Relaxed surfaces of PbBe3O4 (P-62c)

Miller indices refer to the conventional cell with roughly a = 4.6 Å, c = 9.0 Å. A slab's termination, or an adsorbate's site, needn't be the most stable one. Unless it was free, the lattice is the bulk crystal's, which may come from another functional.

A (10-10) slab (18 Be, 24 O and 6 Pb atoms), relaxed in r2SCAN:
48
Lattice="4.5985 0 0 0 9.0387 0 0 0 27.6947" pbc="T T F"
Pb 2.163 6.779 7.22
O 4.152 6.779 8.254
O 1.569 5.184 8.638
O 1.569 8.374 8.638
Be 0.072 5.406 8.847
Be 0.072 8.152 8.847
O 3.882 4.53 9.827
Be 2.352 4.635 9.844
Be 2.352 8.923 9.844
O 3.882 9.028 9.827
Be 0.027 0.679 11.136
Be 0.027 3.84 11.136
O 1.597 0.13 11.181
O 1.597 4.389 11.181
O 4.517 2.26 11.389
Pb 0.011 6.779 11.442
Pb 2.26 2.26 12.414
O 2.169 6.779 12.434
O 3.894 4.692 12.506
Be 2.306 5.141 12.513
Be 2.306 8.417 12.513
O 3.894 8.866 12.506
Be 0.042 0 13.847
O 1.578 0 13.847
Be 0.042 4.519 13.847
O 1.578 4.519 13.847
O 3.894 0.173 15.188
Be 2.306 0.622 15.182
Be 2.306 3.898 15.182
O 3.894 4.347 15.188
O 2.169 2.26 15.261
Pb 2.26 6.779 15.28
Pb 0.011 2.26 16.253
O 4.517 6.779 16.306
O 1.597 4.65 16.514
O 1.597 8.909 16.514
Be 0.027 5.199 16.559
Be 0.027 8.359 16.559
O 3.882 0.011 17.868
Be 2.352 0.116 17.851
Be 2.352 4.403 17.851
O 3.882 4.508 17.868
Be 0.072 0.887 18.848
Be 0.072 3.633 18.848
O 1.569 0.665 19.056
O 1.569 3.854 19.056
O 4.152 2.26 19.441
Pb 2.163 2.26 20.475

A (0001) slab (12 Be, 16 O and 4 Pb atoms), relaxed in r2SCAN with the first 16 atoms held:
32
Lattice="4.5985 0 0 -2.2992 3.9824 0 0 0 30.8697" pbc="T T F"
Be 0 2.655 11.729
Be 0 0 12.361
O 1.537 0 12.361
O -0.768 1.331 12.361
O 1.531 2.651 12.361
Be 2.299 1.327 12.993
O 2.299 1.327 14.621
Pb 0 2.655 14.621
Be 2.299 1.327 16.249
Be 0 0 16.881
O 1.537 0 16.881
O -0.768 1.331 16.881
O 1.531 2.651 16.881
Be 0 2.655 17.513
Pb 2.299 1.327 19.14
O 0 2.655 19.14
Be 2.299 1.327 7.533
Be 0 0 7.733
O 1.535 0.018 7.801
O 3.815 1.321 7.801
O 1.547 2.644 7.801
Be 0 2.655 8.327
O 0 2.655 10.086
Pb 2.299 1.327 10.163
Be 0 2.655 20.764
Be 0 0 21.423
O -0.753 1.34 21.408
O 1.515 2.66 21.408
O -0.762 3.965 21.408
Be 2.299 1.327 22.05
O 2.299 1.327 23.621
Pb 0 2.655 23.639

A (0001) slab (36 Be, 48 O and 12 Pb atoms), relaxed in r2SCAN with the first 48 atoms held:
96
Lattice="7.9648 0 0 -3.9824 6.8977 0 0 0 30.8697" pbc="T T F"
Be 5.31 0 11.729
Be 1.327 2.299 11.729
Be -2.655 4.598 11.729
Be 0 0 12.361
O 0 1.537 12.361
O 2.651 1.531 12.361
O 5.313 1.531 12.361
Be 3.982 2.299 12.361
O -1.331 3.83 12.361
O 1.331 3.83 12.361
O 3.982 3.836 12.361
Be 0 4.598 12.361
O -2.651 6.129 12.361
O 0 6.135 12.361
O 2.651 6.129 12.361
Be 2.655 0 12.993
Be -1.327 2.299 12.993
Be 2.655 4.598 12.993
O 2.655 0 14.621
Pb 5.31 0 14.621
O -1.327 2.299 14.621
Pb 1.327 2.299 14.621
Pb -2.655 4.598 14.621
O 2.655 4.598 14.621
Be 2.655 0 16.249
Be -1.327 2.299 16.249
Be 2.655 4.598 16.249
Be 0 0 16.881
O 0 1.537 16.881
O 2.651 1.531 16.881
O 5.313 1.531 16.881
Be 3.982 2.299 16.881
O -1.331 3.83 16.881
O 1.331 3.83 16.881
O 3.982 3.836 16.881
Be 0 4.598 16.881
O -2.651 6.129 16.881
O 0 6.135 16.881
O 2.651 6.129 16.881
Be 5.31 0 17.513
Be 1.327 2.299 17.513
Be -2.655 4.598 17.513
Pb 2.655 0 19.14
O 5.31 0 19.14
Pb -1.327 2.299 19.14
O 1.327 2.299 19.14
O -2.655 4.598 19.14
Pb 2.655 4.598 19.14
Be 2.643 0.015 7.53
Be 6.632 2.283 7.528
Be 2.673 4.603 7.53
Be 0 0 7.729
Be 0 4.599 7.685
O -0.014 1.535 7.786
O 2.656 1.526 7.824
O 5.316 1.538 7.822
Be 3.982 2.3 7.762
O -1.314 3.805 7.766
O 3.976 3.836 7.824
O 1.345 3.858 7.769
O -2.646 6.143 7.787
O -0.03 6.135 7.768
O 2.66 6.119 7.787
Be 1.318 2.314 8.311
Be -2.637 4.6 8.31
Be 1.32 6.884 8.31
O 1.243 2.428 10.083
O -2.499 4.605 10.083
O 1.258 6.765 10.083
Pb -1.272 2.398 10.159
Pb 2.539 4.597 10.16
Pb -1.268 6.799 10.16
Be 1.293 2.303 20.779
Be -2.636 4.625 20.779
Be 1.34 6.867 20.779
O 5.299 1.512 21.281
O 2.641 1.551 21.282
Be 3.981 2.299 21.291
O 4.003 3.833 21.277
O -1.339 3.839 21.432
O 1.325 3.819 21.431
O 0.011 6.136 21.428
Be 7.964 -0.001 21.546
O -0.011 1.547 21.533
Be -0.001 4.598 21.458
O -2.638 6.131 21.535
O 2.646 6.115 21.536
Be 2.705 0.072 22.02
Be 6.548 2.305 22.02
Be 2.694 4.518 22.02
O 2.963 0.493 23.579
O 6.056 2.315 23.58
O 2.935 4.084 23.578
Pb 5.182 0.239 23.716
Pb 1.605 2.291 23.713
Pb 5.17 4.365 23.716
